Relaxed structures: Cmcm SnSe(010) on Cmce LaOS(201)

3 cells of SnSe(010) on 1 of LaOS(201), with [101] along [010]; the film is strained by −1.0% and −1.7% in the plane and +0.7% along its normal. The learned potential PET-MAD placed the film on the substrate, for up to three pairs of terminations. DFT then relaxed up to 6 Å on each side of the interface, with the rest of the substrate held and the rest of the film rigid, and the same atoms of each slab alone.

The interface (18 La, 18 O, 18 S, 24 Se and 24 Sn atoms), relaxed in r2SCAN+rVV10:
102
Lattice="5.9275 0 0 -2.9637 8.8638 0 0 0 56" pbc="T T F"
S 4.667 0.843 6.557
O 1.775 4.88 6.653
La 0.291 3.347 7.054
S 0.141 0.544 8.081
La 2.875 5.381 8.439
O 4.566 3.624 8.676
O 1.632 3.463 8.941
La 3.195 1.593 9.106
S 0.786 7.49 9.318
S -0.757 6.521 10.392
La 0.094 3.405 10.718
O 1.579 1.47 10.948
O 4.525 1.611 11.037
La 2.972 8.54 11.304
S 2.227 5.52 11.52
S 3.703 4.492 12.63
La 2.964 1.43 12.864
O -1.514 8.43 13.181
O 1.45 8.43 13.181
La 0 6.566 13.497
S 0.739 3.503 13.731
S -0.739 2.513 14.833
La 2.964 8.315 15.068
O -1.45 6.451 15.384
O 1.514 6.451 15.384
La 2.964 4.587 15.7
S 2.224 1.524 15.934
S 3.703 0.535 17.036
La 0 6.336 17.271
O 1.45 4.472 17.587
O 4.413 4.472 17.587
La 0 2.608 17.903
S -2.224 8.409 18.138
S 2.224 7.42 19.24
La 2.964 4.357 19.474
O 1.514 2.494 19.79
O 4.478 2.494 19.79
La 2.964 0.629 20.106
S -0.739 6.431 20.341
S 0.728 5.436 21.462
La 0.01 2.377 21.7
O 1.456 0.509 21.994
O 4.405 0.474 22.002
La 2.951 7.491 22.304
S 3.709 4.439 22.555
S 2.202 3.495 23.68
La 2.954 0.438 23.859
O -1.439 7.388 24.097
O 1.497 7.324 24.358
La -0.079 5.458 24.487
S -0.67 2.323 24.77
S 0.831 1.356 25.877
La 3.118 7.399 26.044
O -1.231 5.787 26.377
Se 1.781 5.615 28.441
Sn 1.641 2.626 28.536
Sn -1.132 5.527 28.512
Sn 1.511 8.772 28.647
Se 4.761 2.645 28.815
Se -1.201 8.519 28.753
Se 1.779 2.625 31.345
Sn 1.663 5.617 31.349
Se 1.749 8.544 31.264
Sn 4.59 2.814 31.609
Se -1.084 5.628 31.583
Sn -1.377 8.584 31.59
Sn 3.36 1.107 34.548
Sn 0.397 4.061 34.548
Sn 3.36 7.016 34.548
Se 0.402 1.108 34.832
Se 3.366 4.062 34.832
Se 0.402 7.017 34.832
Se 3.365 1.109 37.271
Se 0.401 4.064 37.271
Se 3.365 7.019 37.271
Sn 0.398 1.108 37.556
Sn 3.362 4.063 37.556
Sn 0.398 7.018 37.556
Sn 1.879 2.584 40.46
Sn -1.085 5.539 40.46
Sn 1.878 8.493 40.46
Se 4.848 2.585 40.745
Se 1.884 5.54 40.745
Se -1.08 8.494 40.745
Se 1.883 2.587 43.184
Se -1.081 5.541 43.184
Se 1.883 8.496 43.184
Sn 4.844 2.586 43.468
Sn 1.88 5.54 43.468
Sn -1.084 8.495 43.468
Sn 3.057 1.075 46.403
Sn 0.093 4.029 46.403
Sn 3.057 6.984 46.403
Se 0.274 1.109 46.699
Se 3.238 4.064 46.699
Se 0.274 7.018 46.699
Se 3.252 1.103 49.119
Se 0.288 4.058 49.119
Se 3.252 7.012 49.119
Sn 0.133 1.041 49.414
Sn 3.097 3.995 49.414
Sn 0.133 6.95 49.414

The strained slab of Cmcm SnSe(010) alone (24 Se and 24 Sn atoms), relaxed in r2SCAN+rVV10:
48
Lattice="5.9275 0 0 -2.9637 8.8638 0 0 0 34.56" pbc="T T F"
Sn 1.796 2.654 6.861
Sn -1.168 5.607 6.86
Sn 1.796 8.563 6.861
Se 4.888 2.755 7.143
Se 1.924 5.71 7.144
Se -1.04 8.664 7.144
Se 1.912 2.752 9.575
Se -1.05 5.707 9.576
Se 1.914 8.659 9.576
Sn 4.711 2.642 9.859
Sn 1.749 5.596 9.86
Sn -1.214 8.552 9.861
Sn 3.567 1.408 12.834
Sn 0.603 4.363 12.834
Sn -2.36 7.317 12.834
Se 0.609 1.409 13.118
Se 3.573 4.364 13.118
Se 0.609 7.318 13.118
Se 3.572 1.411 15.557
Se 0.608 4.365 15.557
Se -2.356 7.32 15.557
Sn 0.605 1.41 15.841
Sn 3.569 4.364 15.841
Sn 0.605 7.319 15.841
Sn 2.085 2.885 18.746
Sn -0.878 5.84 18.746
Sn 2.085 8.795 18.746
Se -0.873 2.887 19.03
Se 2.091 5.841 19.03
Se -0.873 8.796 19.03
Se 2.09 2.888 21.469
Se -0.874 5.843 21.469
Se 2.09 8.797 21.469
Sn -0.877 2.887 21.754
Sn 2.087 5.842 21.754
Sn -0.877 8.796 21.754
Sn 3.263 1.376 24.688
Sn 0.3 4.33 24.688
Sn 3.263 7.285 24.688
Se 0.481 1.41 24.984
Se 3.445 4.365 24.984
Se 0.481 7.319 24.984
Se 3.459 1.404 27.405
Se 0.495 4.359 27.405
Se 3.459 7.313 27.405
Sn 0.34 1.342 27.7
Sn 3.303 4.296 27.7
Sn 0.34 7.251 27.7
